Relaxed surfaces of La3ZnAlS6Se (P21)

Miller indices refer to the conventional cell with roughly a = 10.3 Å, b = 6.1 Å, c = 10.3 Å, beta = 120.0°. A slab's termination, or an adsorbate's site, needn't be the most stable one. Unless it was free, the lattice is the bulk crystal's, which may come from another functional.

A (001) slab (4 Al, 12 La, 24 S, 4 Se and 4 Zn atoms), relaxed in r2SCAN+rVV10:
48
Lattice="6.0821 0 0 0 10.2854 0 0 0 33.6099" pbc="T T F"
Zn 4.706 0.093 8.538
Se 5.726 2.193 8.565
S 1.581 5.436 8.822
S 5.723 8.51 9.13
La 2.986 3.05 9.378
S 2.729 0.21 9.787
La 3.145 7.616 10.005
Al 0.598 5.142 10.817
S 4.453 5.114 10.875
La 0.147 0.4 11.233
S 1.4 3.188 11.704
S 1.452 6.76 12.152
S 4.477 8.651 12.491
S 4.493 1.896 12.995
La 3.139 4.664 13.443
S 1.385 10.249 13.843
Al 3.607 10.271 13.792
S 5.991 4.785 14.575
La 0.062 7.74 14.626
S 2.944 6.896 15.405
La 0.029 1.951 15.559
S 4.487 9.924 15.841
Se 2.98 2.97 15.959
Zn 5.832 5.094 16.79
Zn 2.791 5.167 16.82
Se 6.021 7.29 17.651
S 1.446 0.336 17.769
La 3.07 8.309 18.05
S 5.985 3.365 18.205
La 3.103 2.52 18.984
S 2.95 5.475 19.035
S 4.426 0.011 19.767
Al 0.566 10.274 19.818
La 0.098 5.597 20.167
S 1.452 8.364 20.614
S 1.435 1.609 21.119
S 4.493 3.5 21.458
S 4.441 7.072 21.906
La 3.188 9.861 22.377
S 1.412 5.146 22.735
Al 3.639 5.118 22.792
La 0.104 2.645 23.605
S 5.77 10.05 23.823
La 6.027 7.21 24.232
S 2.682 1.75 24.479
S 4.622 4.824 24.788
Se 2.685 8.067 25.045
Zn 1.665 10.167 25.072

A (001) slab (4 Al, 12 La, 24 S, 4 Se and 4 Zn atoms), relaxed in r2SCAN+rVV10 with the first 26 atoms held:
48
Lattice="6.0821 0 0 0 10.2854 0 0 0 33.4452" pbc="T T F"
S 4.425 7.069 12.078
La 3.049 9.8 12.439
S 1.305 5.134 12.844
Al 3.527 5.143 12.829
La 6.078 2.61 13.648
S 5.926 9.933 13.585
S 2.874 1.758 14.412
La 6.041 7.106 14.602
S 4.414 4.789 14.87
Se 2.909 8.137 14.989
Zn 2.724 0.046 15.849
Zn 5.765 10.239 15.803
Se 5.95 2.148 16.663
S 1.373 5.496 16.782
La 3 3.18 17.05
S 5.915 8.527 17.24
La 3.037 7.676 18.004
S 2.885 0.352 18.067
Al 0.486 5.143 18.823
S 4.346 5.151 18.808
La 0.008 0.486 19.213
S 1.384 3.216 19.574
S 1.371 6.756 20.13
S 4.412 8.659 20.484
S 4.425 1.914 21.04
La 3.049 4.644 21.401
S 1.609 0.169 7.766
S 5.868 3.342 8.401
La 3.11 8.277 8.666
La 3.164 2.676 8.967
S 2.857 5.554 8.952
Al 0.598 0.154 9.764
S 4.452 0.114 9.921
La 0.055 5.362 10.204
S 1.219 8.379 10.604
S 1.496 1.653 11.162
S 4.381 3.495 11.557
S 1.367 0.01 21.831
Al 3.603 10.243 21.858
S 5.821 4.779 22.491
La 0.02 7.765 22.716
La 6.057 2.034 23.317
S 2.85 6.824 23.305
S 4.574 10.01 23.864
Se 2.787 3.249 24.313
Zn 4.322 5.31 24.422
Zn 1.449 5.287 24.477
Se 5.915 6.457 25.701

A (10-1) slab (4 Al, 12 La, 24 S, 4 Se and 4 Zn atoms), relaxed in r2SCAN+rVV10:
48
Lattice="6.0821 0 0 0 10.3263 0 0 0 33.5497" pbc="T T F"
Zn 4.686 0.139 8.538
S 5.646 2.142 8.76
S 1.59 5.41 8.831
Se 5.774 8.46 8.95
La 3.051 3.065 9.442
S 2.703 0.222 9.76
La 3.079 7.65 9.989
Al 0.596 5.166 10.828
S 4.451 5.172 10.895
La 0.152 0.463 11.203
S 1.384 3.207 11.723
S 1.451 6.785 12.156
S 4.487 8.761 12.45
S 4.486 1.958 12.972
La 3.138 4.647 13.454
S 1.399 0.008 13.815
Al 3.62 0.041 13.773
S 5.983 4.873 14.562
La 0.029 7.853 14.627
Se 2.979 7.027 15.35
La 0.088 2.036 15.475
S 4.509 10.071 15.827
S 2.962 3.087 15.953
Zn 2.786 5.165 16.791
Zn 5.827 5.268 16.758
S 6.003 7.346 17.597
S 1.468 0.362 17.723
La 3.129 8.397 18.075
Se 6.02 3.406 18.2
La 3.07 2.58 18.922
S 2.942 5.56 18.988
S 4.44 0.099 19.735
Al 0.579 0.065 19.776
La 0.097 5.786 20.096
S 1.445 8.475 20.578
S 1.446 1.672 21.099
S 4.492 3.648 21.394
S 4.426 7.226 21.827
La 3.193 9.971 22.346
S 1.41 5.261 22.655
Al 3.637 5.267 22.722
La 0.038 2.783 23.561
S 5.744 10.211 23.79
La 0.01 7.368 24.108
Se 2.733 1.973 24.6
S 4.631 5.023 24.719
S 2.605 8.291 24.79
Zn 1.645 10.294 25.012

A (100) slab (4 Al, 12 La, 24 S, 4 Se and 4 Zn atoms), relaxed in r2SCAN+rVV10:
48
Lattice="6.0821 0 0 0 10.3388 0 0 0 33.368" pbc="T T F"
Zn 1.778 5.31 8.353
S 2.627 7.348 8.565
S 4.635 0.344 8.689
S 2.704 3.423 9.004
La 0.005 8.323 9.222
Se 5.783 5.429 9.709
La 0.13 2.483 9.917
Al 3.657 0.04 10.69
S 1.427 10.329 10.78
La 3.083 5.654 11.121
S 4.444 8.4 11.523
S 4.499 1.645 12.042
S 1.439 3.564 12.419
S 1.43 7.114 12.957
La 0.038 9.822 13.342
Al 0.546 5.185 13.704
S 4.408 5.182 13.724
Se 2.973 9.995 14.413
La 3.109 2.692 14.576
S 5.991 1.772 15.273
La 3.097 7.145 15.491
S 1.427 4.853 15.76
S 5.981 8.228 15.86
Zn 5.829 10.33 16.63
Zn 2.788 0.009 16.738
S 2.94 2.111 17.508
S 4.468 5.486 17.608
La 0.056 3.194 17.877
S 2.95 8.567 18.095
La 0.068 7.647 18.792
Se 6.014 0.344 18.955
S 1.367 5.157 19.644
Al 3.587 5.153 19.664
La 3.079 0.517 20.026
S 4.471 3.225 20.411
S 4.48 6.775 20.949
S 1.458 8.694 21.326
S 1.403 1.939 21.845
La 0.042 4.685 22.247
S 4.469 0.01 22.588
Al 0.616 10.299 22.678
La 3.171 7.856 23.451
Se 2.742 4.91 23.659
La 3.047 2.016 24.146
S 5.745 6.915 24.364
S 1.594 9.995 24.679
S 5.668 2.99 24.803
Zn 4.819 5.029 25.015

A (001) slab (6 Al, 18 La, 36 S, 6 Se and 6 Zn atoms), relaxed in r2SCAN+rVV10 with the first 30 atoms held:
72
Lattice="6.0821 0 0 0 10.2854 0 0 0 42.5717" pbc="T T F"
S 4.414 9.919 15.849
Se 2.909 2.982 15.968
Zn 5.765 5.084 16.782
Zn 2.724 5.176 16.828
Se 5.95 7.278 17.642
S 1.373 0.341 17.761
La 3 8.31 18.029
S 5.915 3.372 18.219
La 3.037 2.52 18.983
S 2.885 5.482 19.046
Al 0.486 10.273 19.802
S 4.346 10.282 19.787
La 0.008 5.616 20.192
S 1.384 8.346 20.553
S 1.371 1.601 21.109
S 4.412 3.504 21.463
S 4.425 7.044 22.019
La 3.049 9.775 22.38
S 1.305 5.109 22.784
Al 3.527 5.118 22.77
S 5.926 9.908 23.526
La 6.078 2.585 23.589
S 2.874 1.733 24.353
La 6.041 7.081 24.543
S 4.414 4.764 24.811
Se 2.909 8.112 24.929
Zn 5.765 10.214 25.744
Zn 2.724 0.021 25.79
Se 5.95 2.123 26.604
S 1.373 5.471 26.723
Zn 4.638 0.092 8.544
Se 5.656 2.192 8.561
S 1.511 5.437 8.82
S 5.655 8.508 9.137
La 2.914 3.05 9.371
S 2.662 0.21 9.793
La 3.075 7.614 10.008
Al 0.527 5.14 10.815
S 4.382 5.111 10.873
La 0.076 0.4 11.238
S 1.33 3.185 11.699
S 1.382 6.756 12.151
S 4.404 8.651 12.494
S 4.423 1.893 13.006
La 3.068 4.657 13.443
S 1.313 10.248 13.848
Al 3.535 10.268 13.798
S 5.923 4.777 14.569
La 6.072 7.734 14.625
S 2.873 6.892 15.396
La 6.039 1.949 15.57
La 2.998 3.156 27.001
S 5.914 8.499 27.175
La 3.031 7.657 27.947
S 2.882 0.328 28.003
S 4.354 5.142 28.723
Al 0.494 5.122 28.774
La 0.027 0.448 29.129
S 1.382 3.212 29.565
S 1.363 6.739 30.078
S 4.423 8.634 30.421
S 4.371 1.92 30.872
La 3.117 4.705 31.334
S 1.341 10.28 31.698
Al 3.568 10.25 31.757
La 0.034 7.776 32.564
S 5.703 4.895 32.779
La 5.955 2.055 33.2
S 2.614 6.882 33.434
S 4.552 9.954 33.752
Se 2.615 2.913 34.01
Zn 1.597 5.014 34.028

A (10-1) slab (6 Al, 18 La, 36 S, 6 Se and 6 Zn atoms), relaxed in r2SCAN+rVV10 with the first 30 atoms held:
72
Lattice="6.0821 0 0 0 10.3263 0 0 0 42.476" pbc="T T F"
S 4.425 10.067 15.846
S 2.885 3.097 15.967
Zn 5.765 5.26 16.746
Zn 2.724 5.174 16.803
S 5.926 7.336 17.583
S 1.384 0.366 17.704
La 3.049 8.397 18.036
Se 5.95 3.422 18.223
La 3 2.575 18.926
S 2.874 5.57 19.003
Al 0.486 0.06 19.749
S 4.346 0.069 19.764
La 6.078 5.81 20.122
S 1.371 8.451 20.5
S 1.373 1.656 21.07
S 4.414 3.667 21.406
S 4.412 7.198 21.976
La 3.037 9.839 22.354
S 1.305 5.254 22.712
Al 3.527 5.263 22.727
La 6.041 2.748 23.55
S 5.915 10.079 23.473
Se 2.909 1.901 24.253
La 0.008 7.252 24.44
S 4.425 4.957 24.772
S 2.885 8.313 24.893
Zn 2.724 0.064 25.73
Zn 5.765 0.15 25.673
S 5.926 2.226 26.509
S 1.384 5.582 26.63
Zn 4.605 0.14 8.543
S 5.565 2.142 8.76
S 1.509 5.415 8.827
Se 5.697 8.464 8.959
La 2.966 3.067 9.431
S 2.629 0.225 9.777
La 2.999 7.65 9.996
Al 0.514 5.164 10.822
S 4.369 5.168 10.893
La 0.066 0.466 11.21
S 1.305 3.204 11.714
S 1.369 6.78 12.154
S 4.402 8.763 12.46
S 4.408 1.955 12.991
La 3.055 4.635 13.454
S 1.314 0.01 13.822
Al 3.536 0.04 13.789
S 5.91 4.862 14.552
La 6.03 7.848 14.627
Se 2.901 7.017 15.334
La 0.005 2.036 15.496
La 3.046 3.287 26.98
Se 5.942 8.633 27.142
La 2.989 7.802 27.849
S 2.869 0.461 27.924
Al 0.495 5.283 28.687
S 4.355 5.313 28.654
La 0.014 0.688 29.022
S 1.367 3.368 29.485
S 1.361 6.887 30.016
S 4.41 8.869 30.322
S 4.346 2.119 30.762
La 3.107 4.857 31.266
S 1.328 0.155 31.583
Al 3.555 0.159 31.654
La 6.04 7.999 32.48
S 5.67 5.098 32.699
La 6.007 2.256 33.045
Se 2.656 7.186 33.517
S 4.55 10.235 33.649
S 2.524 3.181 33.716
Zn 1.564 5.184 33.933
